Relaxed structures from a DFT study of Mg at the Σ5 (001) twist grain boundary in bcc Mo

They can include metastable forms and reference structures, such as a clean host or a free molecule. Learned potentials proposed many of the starting structures, and made any amorphous part.

A periodic cell (MgMo163), relaxed in r2SCAN with the first 32 atoms held:
164
Lattice="9.9636 0 0 0 9.9636 0 -1.9842 1.9842 26.1971" pbc="T T T"
Mo 8.542 0.077 0
Mo 5.398 1.915 0
Mo 3.56 5.059 0
Mo 0.416 6.897 0
Mo 2.547 2.244 0.391
Mo 6.412 4.729 0.389
Mo 7.529 7.226 0.391
Mo 1.431 9.711 0.389
Mo 3.637 0.346 1.726
Mo 0.344 1.646 1.73
Mo 8.619 5.328 1.726
Mo 5.326 6.629 1.73
Mo 7.367 2.426 1.924
Mo 4.48 3.487 1.946
Mo 1.596 4.55 1.923
Mo 2.384 7.408 1.924
Mo 9.462 8.469 1.946
Mo 6.578 9.532 1.923
Mo 4.986 2.981 24.251
Mo 1.066 5.079 24.274
Mo 3.925 5.868 24.273
Mo 0.004 7.963 24.251
Mo 6.049 10.062 24.274
Mo -1.057 10.85 24.273
Mo 1.845 2.138 24.471
Mo -1.837 3.827 24.467
Mo 6.827 7.12 24.471
Mo 3.145 8.81 24.467
Mo 6.228 4.914 25.808
Mo -1.239 6.03 25.807
Mo 1.246 9.896 25.808
Mo 3.743 11.012 25.807
Mo 8.487 0.495 3.415
Mo 5.456 1.498 3.41
Mo 2.484 2.453 3.398
Mo 9.465 3.487 3.407
Mo 6.479 4.522 3.395
Mo 3.505 5.477 3.419
Mo 0.474 6.479 3.412
Mo 7.466 7.435 3.4
Mo 4.481 8.467 3.407
Mo 1.497 9.503 3.395
Mo 3.486 0.488 4.941
Mo 0.492 1.506 4.941
Mo 8.468 5.47 4.944
Mo 5.474 6.486 4.942
Mo 7.466 2.491 4.981
Mo 4.482 3.487 4.999
Mo 1.497 4.483 4.99
Mo 2.485 7.472 4.986
Mo 9.463 8.468 4.998
Mo 6.478 9.463 4.991
Mo 5.475 1.494 6.545
Mo 2.488 2.49 6.543
Mo 9.462 3.487 6.541
Mo 6.469 4.488 6.537
Mo 7.471 7.47 6.548
Mo 4.483 8.466 6.541
Mo 1.489 9.468 6.539
Mo 8.469 10.456 6.548
Mo 3.486 5.475 6.558
Mo 0.492 6.476 6.55
Mo 0.493 1.492 8.088
Mo 7.473 2.493 8.102
Mo 4.48 3.474 8.149
Mo 8.46 5.485 8.101
Mo 5.472 6.474 8.095
Mo 2.491 7.471 8.112
Mo -0.496 8.461 8.144
Mo 3.478 10.46 8.09
Mo 1.49 4.492 8.15
Mo 6.475 9.472 8.15
Mo 5.476 1.498 9.67
Mo 2.49 2.523 9.686
Mo -0.484 3.479 9.673
Mo 6.455 4.487 9.671
Mo 3.475 5.44 9.71
Mo 0.497 6.471 9.688
Mo 7.486 7.513 9.702
Mo 4.505 8.451 9.675
Mo 1.477 9.463 9.679
Mo 8.461 10.427 9.681
Mo 0.475 1.521 11.124
Mo 3.451 10.402 11.118
Mo 7.551 2.563 11.167
Mo 8.367 5.397 11.175
Mo 5.487 6.473 11.152
Mo 2.599 7.517 11.187
Mo -0.356 8.314 11.338
Mo 4.63 3.324 11.365
Mo 1.342 4.623 11.373
Mo 6.3 9.621 11.382
Mo 2.408 2.685 12.688
Mo 3.554 5.192 12.716
Mo 7.425 7.719 12.704
Mo 8.475 10.222 12.682
Mo -0.466 3.072 13.096
Mo 6.393 4.908 13.109
Mo 4.596 7.973 13.121
Mg 1.358 9.831 13.102
Mo 6.703 2.051 13.474
Mo -0.749 5.924 13.486
Mo 1.768 6.973 13.505
Mo 4.181 10.873 13.505
Mo 4.838 3.118 14.834
Mo 1.151 4.812 14.821
Mo 6.117 9.813 14.824
Mo -0.139 8.095 14.86
Mo 7.977 3.986 15.041
Mo 4.063 6.047 15.028
Mo 6.905 6.868 15.022
Mo -0.948 11.06 15.006
Mo 1.945 1.951 15.08
Mo 3.023 8.935 15.066
Mo 6.944 1.975 16.487
Mo -0.009 3.003 16.52
Mo 2.999 3.975 16.52
Mo 5.989 4.954 16.524
Mo -0.949 5.983 16.497
Mo 1.967 6.962 16.515
Mo 4.982 7.979 16.522
Mo 7.972 8.958 16.503
Mo 1.002 9.938 16.514
Mo 4.023 10.952 16.512
Mo 4.976 2.979 18.047
Mo 1.011 4.975 18.048
Mo 5.994 9.953 18.047
Mo 1.998 1.977 18.108
Mo 7.976 3.971 18.101
Mo 3.997 5.973 18.094
Mo 6.988 6.959 18.096
Mo -0.001 7.966 18.052
Mo 2.994 8.958 18.108
Mo -0.99 10.953 18.084
Mo 6.978 1.985 19.637
Mo 2.995 3.975 19.649
Mo -0.992 5.97 19.649
Mo 1.995 6.968 19.648
Mo 7.977 8.956 19.645
Mo 0.004 2.983 19.655
Mo 5.989 4.968 19.661
Mo 4.989 7.962 19.654
Mo 1.006 9.952 19.658
Mo 3.992 10.951 19.654
Mo 4.988 2.982 21.197
Mo 1.001 4.978 21.205
Mo 3.991 5.966 21.215
Mo 0.006 7.963 21.198
Mo 5.985 9.961 21.205
Mo -0.991 10.948 21.21
Mo 1.989 1.986 21.256
Mo 7.987 3.974 21.255
Mo 6.972 6.968 21.253
Mo 3.007 8.956 21.257
Mo 6.977 2.005 22.778
Mo 0.004 2.981 22.791
Mo 2.997 3.957 22.785
Mo 6.021 4.979 22.802
Mo -1.028 5.966 22.797
Mo 1.995 6.988 22.782
Mo 4.987 7.965 22.79
Mo 7.979 8.938 22.785
Mo 1.039 9.961 22.802
Mo 3.953 10.948 22.799

A periodic cell (MgMo163), relaxed in r2SCAN with the first 32 atoms held:
164
Lattice="9.9636 0 0 0 9.9636 0 -1.9842 1.9842 26.1971" pbc="T T T"
Mo 8.542 0.077 0
Mo 5.398 1.915 0
Mo 3.56 5.059 0
Mo 0.416 6.897 0
Mo 2.547 2.244 0.391
Mo 6.412 4.729 0.389
Mo 7.529 7.226 0.391
Mo 1.431 9.711 0.389
Mo 3.637 0.346 1.726
Mo 0.344 1.646 1.73
Mo 8.619 5.328 1.726
Mo 5.326 6.629 1.73
Mo 7.367 2.426 1.924
Mo 4.48 3.487 1.946
Mo 1.596 4.55 1.923
Mo 2.384 7.408 1.924
Mo 9.462 8.469 1.946
Mo 6.578 9.532 1.923
Mo 4.986 2.981 24.251
Mo 1.066 5.079 24.274
Mo 3.925 5.868 24.273
Mo 0.004 7.963 24.251
Mo 6.049 10.062 24.274
Mo -1.057 10.85 24.273
Mo 1.845 2.138 24.471
Mo -1.837 3.827 24.467
Mo 6.827 7.12 24.471
Mo 3.145 8.81 24.467
Mo 6.228 4.914 25.808
Mo -1.239 6.03 25.807
Mo 1.246 9.896 25.808
Mo 3.743 11.012 25.807
Mo 8.487 0.493 3.418
Mo 5.457 1.496 3.412
Mo 2.485 2.451 3.4
Mo 9.463 3.485 3.408
Mo 6.478 4.519 3.395
Mo 3.505 5.475 3.416
Mo 0.474 6.477 3.411
Mo 7.465 7.432 3.396
Mo 4.482 8.467 3.408
Mo 1.498 9.503 3.394
Mo 3.488 0.484 4.946
Mo 0.495 1.502 4.942
Mo 8.471 5.466 4.942
Mo 5.477 6.482 4.94
Mo 7.469 2.486 4.983
Mo 4.485 3.482 4.998
Mo 1.5 4.479 4.991
Mo 2.487 7.468 4.981
Mo 9.467 8.465 4.999
Mo 6.481 9.462 4.991
Mo -0.492 3.48 6.542
Mo 6.477 4.481 6.537
Mo 0.495 6.473 6.546
Mo 7.473 7.468 6.54
Mo 4.487 8.463 6.544
Mo 1.492 9.466 6.536
Mo 5.478 1.49 6.55
Mo 2.492 2.485 6.551
Mo 3.49 5.47 6.551
Mo 8.471 10.455 6.556
Mo 0.501 1.49 8.096
Mo 7.479 2.478 8.108
Mo 1.498 4.487 8.148
Mo 8.465 5.47 8.095
Mo 5.479 6.472 8.087
Mo 2.496 7.467 8.096
Mo 6.474 9.464 8.143
Mo 3.484 10.456 8.106
Mo 4.488 3.469 8.153
Mo -0.498 8.453 8.152
Mo 5.482 1.492 9.687
Mo 2.503 2.521 9.709
Mo -0.476 3.475 9.678
Mo 6.463 4.482 9.668
Mo 3.488 5.438 9.691
Mo 0.501 6.466 9.67
Mo 7.479 7.498 9.678
Mo 4.501 8.463 9.684
Mo 1.473 9.474 9.668
Mo 8.455 10.41 9.706
Mo 5.505 6.441 11.123
Mo 2.526 7.521 11.116
Mo 0.494 1.487 11.152
Mo 7.575 2.563 11.173
Mo 8.389 5.397 11.17
Mo 3.377 10.404 11.191
Mo 6.333 9.61 11.342
Mo 4.641 3.334 11.372
Mo 1.347 4.637 11.37
Mo -0.32 8.302 11.378
Mo 2.428 2.768 12.712
Mo 3.576 5.272 12.692
Mo 7.467 7.701 12.679
Mo 8.519 10.205 12.704
Mo -0.412 3.053 13.104
Mo 6.445 4.891 13.104
Mg 4.621 8.091 13.101
Mo 1.384 9.951 13.126
Mo 6.734 2.037 13.483
Mo -0.721 5.909 13.476
Mo 1.805 7.049 13.5
Mo 4.216 10.949 13.507
Mo 4.836 3.14 14.828
Mo 1.146 4.84 14.829
Mo -0.132 8.106 14.828
Mo 6.125 9.826 14.855
Mo 1.921 1.91 15.026
Mo 7.971 3.973 15.04
Mo 6.933 6.861 15.005
Mo -0.921 11.052 15.021
Mo 4.039 6.008 15.08
Mo 2.962 8.987 15.067
Mo 6.933 1.974 16.493
Mo -0.005 3.005 16.518
Mo 2.987 3.983 16.519
Mo 5.995 4.955 16.525
Mo -0.96 5.983 16.491
Mo 1.961 6.97 16.509
Mo 4.983 7.983 16.509
Mo 7.977 8.964 16.503
Mo 1.003 9.944 16.526
Mo 4.016 10.959 16.52
Mo 4.973 2.984 18.046
Mo -0.011 7.97 18.043
Mo 1.989 1.984 18.102
Mo 7.973 3.984 18.101
Mo 1.008 4.981 18.05
Mo 3.988 5.978 18.101
Mo 6.976 6.966 18.092
Mo 2.991 8.962 18.109
Mo 5.984 9.957 18.056
Mo -1.002 10.961 18.088
Mo 6.975 1.989 19.641
Mo 2.991 3.978 19.649
Mo -0.996 5.975 19.647
Mo 1.989 6.973 19.645
Mo 7.974 8.96 19.645
Mo 0 2.989 19.656
Mo 5.984 4.974 19.66
Mo 4.983 7.969 19.652
Mo 1 9.959 19.66
Mo 3.988 10.956 19.657
Mo 4.985 2.985 21.198
Mo 0.998 4.982 21.206
Mo 3.986 5.969 21.215
Mo 0.001 7.966 21.198
Mo 5.98 9.964 21.206
Mo -0.996 10.951 21.213
Mo 1.985 1.99 21.255
Mo 7.984 3.978 21.255
Mo 6.966 6.97 21.25
Mo 3.001 8.959 21.257
Mo 6.975 2.007 22.78
Mo 0.004 2.983 22.792
Mo 2.996 3.957 22.786
Mo 6.021 4.981 22.803
Mo -1.031 5.967 22.797
Mo 1.994 6.988 22.782
Mo 4.986 7.964 22.79
Mo 7.977 8.94 22.785
Mo 1.037 9.961 22.801
Mo 3.951 10.948 22.8

A periodic cell (MgMo163), relaxed in r2SCAN with the first 32 atoms held:
164
Lattice="9.9636 0 0 0 9.9636 0 -1.9842 1.9842 26.1971" pbc="T T T"
Mo 8.542 0.077 0
Mo 5.398 1.915 0
Mo 3.56 5.059 0
Mo 0.416 6.897 0
Mo 2.547 2.244 0.391
Mo 6.412 4.729 0.389
Mo 7.529 7.226 0.391
Mo 1.431 9.711 0.389
Mo 3.637 0.346 1.726
Mo 0.344 1.646 1.73
Mo 8.619 5.328 1.726
Mo 5.326 6.629 1.73
Mo 7.367 2.426 1.924
Mo 4.48 3.487 1.946
Mo 1.596 4.55 1.923
Mo 2.384 7.408 1.924
Mo 9.462 8.469 1.946
Mo 6.578 9.532 1.923
Mo 4.986 2.981 24.251
Mo 1.066 5.079 24.274
Mo 3.925 5.868 24.273
Mo 0.004 7.963 24.251
Mo 6.049 10.062 24.274
Mo -1.057 10.85 24.273
Mo 1.845 2.138 24.471
Mo -1.837 3.827 24.467
Mo 6.827 7.12 24.471
Mo 3.145 8.81 24.467
Mo 6.228 4.914 25.808
Mo -1.239 6.03 25.807
Mo 1.246 9.896 25.808
Mo 3.743 11.012 25.807
Mo 8.489 0.494 3.415
Mo 5.458 1.497 3.407
Mo 2.483 2.452 3.396
Mo 9.465 3.487 3.407
Mo 6.483 4.522 3.391
Mo 3.506 5.477 3.416
Mo 0.476 6.478 3.409
Mo 7.469 7.435 3.397
Mo 4.483 8.468 3.406
Mo 1.498 9.503 3.396
Mo 3.488 0.487 4.941
Mo 0.496 1.504 4.949
Mo 5.477 6.486 4.94
Mo 7.47 2.492 4.982
Mo 4.484 3.485 5
Mo 1.499 4.482 4.992
Mo 8.469 5.472 4.951
Mo 2.487 7.47 4.987
Mo 9.469 8.467 4.999
Mo 6.485 9.464 4.994
Mo 5.478 1.493 6.528
Mo 2.493 2.492 6.539
Mo -0.494 3.485 6.547
Mo 6.475 4.482 6.523
Mo 3.495 5.476 6.549
Mo 0.502 6.477 6.547
Mo 7.477 7.465 6.548
Mo 4.49 8.466 6.542
Mo 1.496 9.47 6.54
Mo 8.473 10.453 6.554
Mo 0.51 1.494 8.099
Mo 7.482 2.488 8.098
Mo 8.458 5.477 8.109
Mo 5.482 6.481 8.09
Mo 2.502 7.461 8.111
Mo 3.484 10.46 8.092
Mo 4.484 3.481 8.156
Mo 1.489 4.492 8.15
Mo -0.493 8.456 8.153
Mo 6.479 9.476 8.151
Mo 5.51 1.454 9.61
Mo 6.469 4.49 9.633
Mo 2.49 2.529 9.694
Mo -0.471 3.485 9.685
Mo 3.467 5.452 9.702
Mo 0.493 6.472 9.68
Mo 7.483 7.521 9.709
Mo 4.509 8.461 9.681
Mo 1.492 9.464 9.68
Mo 8.488 10.417 9.709
Mo 0.508 1.491 11.143
Mo 5.464 6.468 11.139
Mo 7.611 2.553 11.164
Mo 8.331 5.398 11.177
Mo 2.597 7.562 11.167
Mo 3.396 10.43 11.172
Mo 1.32 4.651 11.368
Mo -0.32 8.29 11.373
Mo 6.285 9.652 11.391
Mg 4.821 3.199 11.54
Mo 2.395 2.744 12.725
Mo 3.506 5.261 12.737
Mo 7.399 7.748 12.687
Mo 8.548 10.187 12.691
Mo 4.603 8.008 13.12
Mo 1.397 9.915 13.113
Mo -0.344 3.023 13.16
Mo 6.306 5.014 13.223
Mo 6.797 2.017 13.489
Mo -0.779 5.917 13.463
Mo 1.756 7.042 13.466
Mo 4.206 10.866 13.513
Mo 4.873 3.095 14.836
Mo 1.11 4.865 14.838
Mo -0.146 8.097 14.837
Mo 6.125 9.821 14.844
Mo 1.932 1.903 15.028
Mo 7.967 3.983 15.025
Mo 4.03 6.064 15.025
Mo 6.917 6.879 15.028
Mo 2.986 8.964 15.039
Mo -0.926 11.044 15.026
Mo 6.944 1.988 16.508
Mo -0.008 3.008 16.513
Mo 2.991 3.98 16.483
Mo 5.985 4.955 16.528
Mo -0.963 5.976 16.504
Mo 1.954 6.968 16.499
Mo 4.978 7.987 16.514
Mo 7.973 8.962 16.508
Mo 1.001 9.938 16.515
Mo 4.024 10.956 16.515
Mo 4.973 2.985 18.046
Mo 1.008 4.975 18.05
Mo -0.007 7.967 18.05
Mo 1.996 1.984 18.095
Mo 7.974 3.978 18.1
Mo 3.988 5.974 18.086
Mo 6.976 6.964 18.096
Mo 2.989 8.96 18.101
Mo 5.989 9.956 18.056
Mo -0.993 10.956 18.089
Mo 6.975 1.989 19.643
Mo 2.992 3.976 19.639
Mo 1.992 6.97 19.642
Mo 7.974 8.959 19.649
Mo 0.003 2.985 19.654
Mo 5.984 4.972 19.661
Mo -0.995 5.972 19.651
Mo 4.983 7.966 19.653
Mo 1.004 9.955 19.657
Mo 3.99 10.954 19.653
Mo 4.984 2.983 21.197
Mo 1 4.98 21.205
Mo 3.987 5.968 21.211
Mo 0.003 7.965 21.198
Mo 5.982 9.963 21.206
Mo -0.994 10.949 21.212
Mo 1.986 1.988 21.251
Mo 7.986 3.975 21.254
Mo 6.968 6.969 21.252
Mo 3.003 8.958 21.253
Mo 6.976 2.006 22.78
Mo 0.004 2.982 22.79
Mo 2.996 3.957 22.784
Mo 6.021 4.979 22.802
Mo -1.03 5.966 22.798
Mo 1.993 6.988 22.781
Mo 4.985 7.963 22.79
Mo 7.977 8.939 22.787
Mo 1.039 9.961 22.802
Mo 3.952 10.947 22.799

A periodic cell (MgMo163), relaxed in r2SCAN with the first 32 atoms held:
164
Lattice="9.9636 0 0 0 9.9636 0 -1.9842 1.9842 26.1971" pbc="T T T"
Mo 8.542 0.077 0
Mo 5.398 1.915 0
Mo 3.56 5.059 0
Mo 0.416 6.897 0
Mo 2.547 2.244 0.391
Mo 6.412 4.729 0.389
Mo 7.529 7.226 0.391
Mo 1.431 9.711 0.389
Mo 3.637 0.346 1.726
Mo 0.344 1.646 1.73
Mo 8.619 5.328 1.726
Mo 5.326 6.629 1.73
Mo 7.367 2.426 1.924
Mo 4.48 3.487 1.946
Mo 1.596 4.55 1.923
Mo 2.384 7.408 1.924
Mo 9.462 8.469 1.946
Mo 6.578 9.532 1.923
Mo 4.986 2.981 24.251
Mo 1.066 5.079 24.274
Mo 3.925 5.868 24.273
Mo 0.004 7.963 24.251
Mo 6.049 10.062 24.274
Mo -1.057 10.85 24.273
Mo 1.845 2.138 24.471
Mo -1.837 3.827 24.467
Mo 6.827 7.12 24.471
Mo 3.145 8.81 24.467
Mo 6.228 4.914 25.808
Mo -1.239 6.03 25.807
Mo 1.246 9.896 25.808
Mo 3.743 11.012 25.807
Mo 8.488 0.493 3.417
Mo 5.457 1.494 3.408
Mo 2.484 2.45 3.393
Mo 9.464 3.485 3.405
Mo 6.48 4.519 3.393
Mo 3.507 5.474 3.416
Mo 0.475 6.477 3.408
Mo 7.466 7.432 3.396
Mo 4.483 8.467 3.404
Mo 1.499 9.5 3.392
Mo 0.494 1.499 4.939
Mo 8.471 5.464 4.942
Mo 5.479 6.482 4.946
Mo 3.488 0.485 4.953
Mo 7.468 2.484 4.99
Mo 4.485 3.481 4.994
Mo 1.499 4.476 4.995
Mo 2.49 7.466 4.981
Mo 9.469 8.461 5.004
Mo 6.481 9.459 4.99
Mo 5.475 1.485 6.54
Mo 2.493 2.482 6.533
Mo -0.49 3.479 6.541
Mo 6.477 4.472 6.535
Mo 0.498 6.476 6.545
Mo 7.468 7.465 6.545
Mo 4.482 8.461 6.532
Mo 1.492 9.465 6.526
Mo 3.492 5.466 6.554
Mo 8.471 10.449 6.559
Mo 0.491 1.487 8.085
Mo 7.476 2.479 8.11
Mo 4.493 3.473 8.142
Mo 1.496 4.479 8.148
Mo 8.468 5.472 8.097
Mo 5.481 6.47 8.089
Mo 2.495 7.458 8.094
Mo 6.482 9.462 8.149
Mo 3.48 10.452 8.135
Mo -0.494 8.45 8.152
Mo 1.454 9.436 9.631
Mo 5.496 1.494 9.653
Mo 2.493 2.536 9.673
Mo -0.478 3.473 9.678
Mo 6.462 4.484 9.672
Mo 3.489 5.43 9.701
Mo 0.509 6.458 9.682
Mo 7.499 7.512 9.709
Mo 4.519 8.445 9.652
Mo 8.455 10.411 9.721
Mo 0.531 1.499 11.137
Mo 5.497 6.457 11.138
Mo 2.602 7.495 11.133
Mo 7.588 2.562 11.174
Mo 8.381 5.41 11.166
Mg 3.369 10.345 11.247
Mo 4.627 3.295 11.358
Mo 1.346 4.623 11.381
Mo -0.28 8.315 11.39
Mo 6.256 9.622 11.388
Mo 2.456 2.712 12.713
Mo 3.556 5.218 12.705
Mo 7.449 7.731 12.678
Mo 8.485 10.212 12.671
Mo -0.429 3.047 13.081
Mo 6.408 4.938 13.082
Mo 4.701 7.946 13.179
Mo 1.156 10.047 13.324
Mo 6.736 2.079 13.488
Mo -0.732 5.912 13.478
Mo 1.786 7.046 13.456
Mo 4.244 10.944 13.611
Mo 4.835 3.161 14.835
Mo 1.16 4.845 14.818
Mo -0.12 8.111 14.831
Mo 6.124 9.825 14.829
Mo 7.974 4.004 15.041
Mo 4.058 6.089 15.014
Mo 6.933 6.89 15.022
Mo 2.993 8.992 14.975
Mo -0.969 11.057 15.037
Mo 1.91 1.933 15.057
Mo 6.939 2.004 16.506
Mo -0.015 3.019 16.52
Mo 2.991 4.004 16.521
Mo 5.99 4.981 16.52
Mo -0.951 5.992 16.5
Mo 1.964 6.995 16.481
Mo 4.98 8.004 16.512
Mo 7.98 8.975 16.509
Mo 1.004 9.958 16.537
Mo 4.019 10.977 16.521
Mo 4.977 3.004 18.048
Mo 1.009 4.995 18.047
Mo -0.006 7.982 18.047
Mo 1.995 1.996 18.108
Mo 7.976 3.995 18.104
Mo 3.989 5.993 18.085
Mo 6.978 6.978 18.093
Mo 2.99 8.973 18.085
Mo 5.99 9.968 18.05
Mo -0.993 10.971 18.093
Mo 6.974 2 19.645
Mo 1.995 6.983 19.638
Mo 7.976 8.969 19.647
Mo 0.003 2.996 19.655
Mo 2.994 3.989 19.652
Mo 5.986 4.986 19.66
Mo -0.99 5.984 19.651
Mo 4.985 7.979 19.653
Mo 1.005 9.965 19.665
Mo 3.989 10.964 19.654
Mo 4.986 2.992 21.198
Mo 1.001 4.989 21.204
Mo 3.988 5.977 21.21
Mo 6.969 6.976 21.249
Mo 0.004 7.973 21.198
Mo 5.983 9.97 21.206
Mo -0.994 10.958 21.214
Mo 1.987 1.995 21.254
Mo 7.986 3.984 21.255
Mo 3.004 8.965 21.251
Mo 6.976 2.01 22.783
Mo 0.005 2.987 22.791
Mo 2.997 3.961 22.787
Mo 6.021 4.984 22.802
Mo -1.03 5.971 22.8
Mo 1.995 6.991 22.78
Mo 4.986 7.968 22.791
Mo 7.978 8.943 22.786
Mo 1.039 9.965 22.803
Mo 3.952 10.952 22.798

A periodic cell (MgMo163), relaxed in r2SCAN with the first 32 atoms held:
164
Lattice="9.9636 0 0 0 9.9636 0 -1.9842 1.9842 26.1971" pbc="T T T"
Mo 8.542 0.077 0
Mo 5.398 1.915 0
Mo 3.56 5.059 0
Mo 0.416 6.897 0
Mo 2.547 2.244 0.391
Mo 6.412 4.729 0.389
Mo 7.529 7.226 0.391
Mo 1.431 9.711 0.389
Mo 3.637 0.346 1.726
Mo 0.344 1.646 1.73
Mo 8.619 5.328 1.726
Mo 5.326 6.629 1.73
Mo 7.367 2.426 1.924
Mo 4.48 3.487 1.946
Mo 1.596 4.55 1.923
Mo 2.384 7.408 1.924
Mo 9.462 8.469 1.946
Mo 6.578 9.532 1.923
Mo 4.986 2.981 24.251
Mo 1.066 5.079 24.274
Mo 3.925 5.868 24.273
Mo 0.004 7.963 24.251
Mo 6.049 10.062 24.274
Mo -1.057 10.85 24.273
Mo 1.845 2.138 24.471
Mo -1.837 3.827 24.467
Mo 6.827 7.12 24.471
Mo 3.145 8.81 24.467
Mo 6.228 4.914 25.808
Mo -1.239 6.03 25.807
Mo 1.246 9.896 25.808
Mo 3.743 11.012 25.807
Mo 8.487 0.498 3.414
Mo 5.458 1.5 3.408
Mo 2.483 2.456 3.398
Mo 9.463 3.49 3.405
Mo 6.479 4.525 3.393
Mo 3.507 5.481 3.412
Mo 0.475 6.481 3.409
Mo 7.467 7.437 3.399
Mo 4.482 8.471 3.404
Mo 1.497 9.507 3.39
Mo 3.484 0.495 4.94
Mo 0.49 1.51 4.947
Mo 8.471 5.476 4.95
Mo 5.477 6.491 4.94
Mo 7.466 2.495 4.981
Mo 4.484 3.494 5.002
Mo 1.497 4.488 4.987
Mo 2.486 7.477 4.992
Mo 9.464 8.473 4.997
Mo 6.476 9.471 4.996
Mo 5.474 1.496 6.545
Mo 2.487 2.502 6.546
Mo 9.464 3.502 6.54
Mo 6.467 4.495 6.537
Mo 3.487 5.486 6.542
Mo 0.495 6.486 6.54
Mo 4.485 8.473 6.53
Mo 1.494 9.476 6.527
Mo 8.476 0.503 6.553
Mo 7.473 7.481 6.55
Mo 0.492 1.502 8.089
Mo 7.471 2.499 8.103
Mo 4.483 3.49 8.149
Mo 1.485 4.496 8.141
Mo 8.463 5.492 8.103
Mo 5.483 6.485 8.085
Mo 2.497 7.482 8.142
Mo 6.473 9.482 8.149
Mo 3.482 10.477 8.086
Mo -0.502 8.47 8.151
Mo 4.524 8.5 9.636
Mo 1.462 9.49 9.645
Mo 5.469 1.514 9.681
Mo 2.49 2.54 9.699
Mo -0.482 3.487 9.678
Mo 6.458 4.497 9.672
Mo 3.484 5.433 9.677
Mo 0.482 6.479 9.652
Mo 7.486 7.522 9.717
Mo 8.442 10.421 9.712
Mo 0.483 1.512 11.136
Mo 5.448 6.473 11.136
Mo 3.377 10.435 11.135
Mo 7.56 2.56 11.163
Mo 8.352 5.408 11.177
Mg 2.609 7.589 11.247
Mo 4.636 3.347 11.377
Mo 1.346 4.679 11.364
Mo -0.272 8.309 11.389
Mo 6.259 9.62 11.392
Mo 2.425 2.752 12.699
Mo 3.523 5.257 12.713
Mo 7.46 7.724 12.668
Mo 8.493 10.201 12.677
Mo -0.417 3.025 13.089
Mo 6.407 4.929 13.087
Mo 1.276 9.994 13.187
Mo 4.826 7.887 13.318
Mo 6.719 2.061 13.475
Mo -0.751 5.892 13.488
Mo 4.198 10.89 13.458
Mo 1.742 6.994 13.608
Mo 4.826 3.122 14.822
Mo 1.149 4.809 14.831
Mo -0.138 8.106 14.831
Mo 6.104 9.822 14.826
Mo 1.929 1.882 15.015
Mo 7.975 3.967 15.04
Mo 6.954 6.875 15.036
Mo 2.992 8.943 14.974
Mo -0.95 11.04 15.022
Mo 4.075 6.036 15.056
Mo 6.935 1.977 16.495
Mo -0.005 2.987 16.514
Mo 2.994 3.965 16.521
Mo 5.999 4.95 16.524
Mo -0.954 5.964 16.509
Mo 1.966 6.957 16.517
Mo 4.98 7.976 16.532
Mo 7.968 8.957 16.509
Mo 1.004 9.929 16.516
Mo 4.02 10.937 16.485
Mo 4.974 2.973 18.044
Mo -0.007 7.964 18.047
Mo 5.99 9.95 18.05
Mo 1.998 1.971 18.093
Mo 7.973 3.969 18.103
Mo 1.007 4.964 18.051
Mo 3.991 5.968 18.099
Mo 6.979 6.957 18.1
Mo 2.994 8.954 18.084
Mo -0.991 10.95 18.085
Mo 6.973 1.982 19.642
Mo 1.994 6.966 19.645
Mo 7.974 8.953 19.647
Mo 3.987 10.947 19.646
Mo 0.002 2.978 19.653
Mo 2.991 3.969 19.651
Mo 5.986 4.967 19.66
Mo -0.991 5.968 19.653
Mo 4.984 7.962 19.658
Mo 1.003 9.949 19.658
Mo 4.986 2.977 21.196
Mo 1.001 4.975 21.205
Mo 3.989 5.964 21.214
Mo 0.003 7.961 21.198
Mo 5.982 9.958 21.205
Mo -0.992 10.946 21.209
Mo 1.988 1.983 21.251
Mo 7.986 3.972 21.254
Mo 6.969 6.965 21.253
Mo 3.003 8.954 21.251
Mo 6.976 2.004 22.781
Mo 0.005 2.981 22.79
Mo 2.996 3.955 22.787
Mo 6.021 4.978 22.802
Mo -1.029 5.964 22.8
Mo 1.994 6.986 22.78
Mo 4.985 7.963 22.791
Mo 7.978 8.938 22.785
Mo 1.039 9.959 22.802
Mo 3.952 10.946 22.798
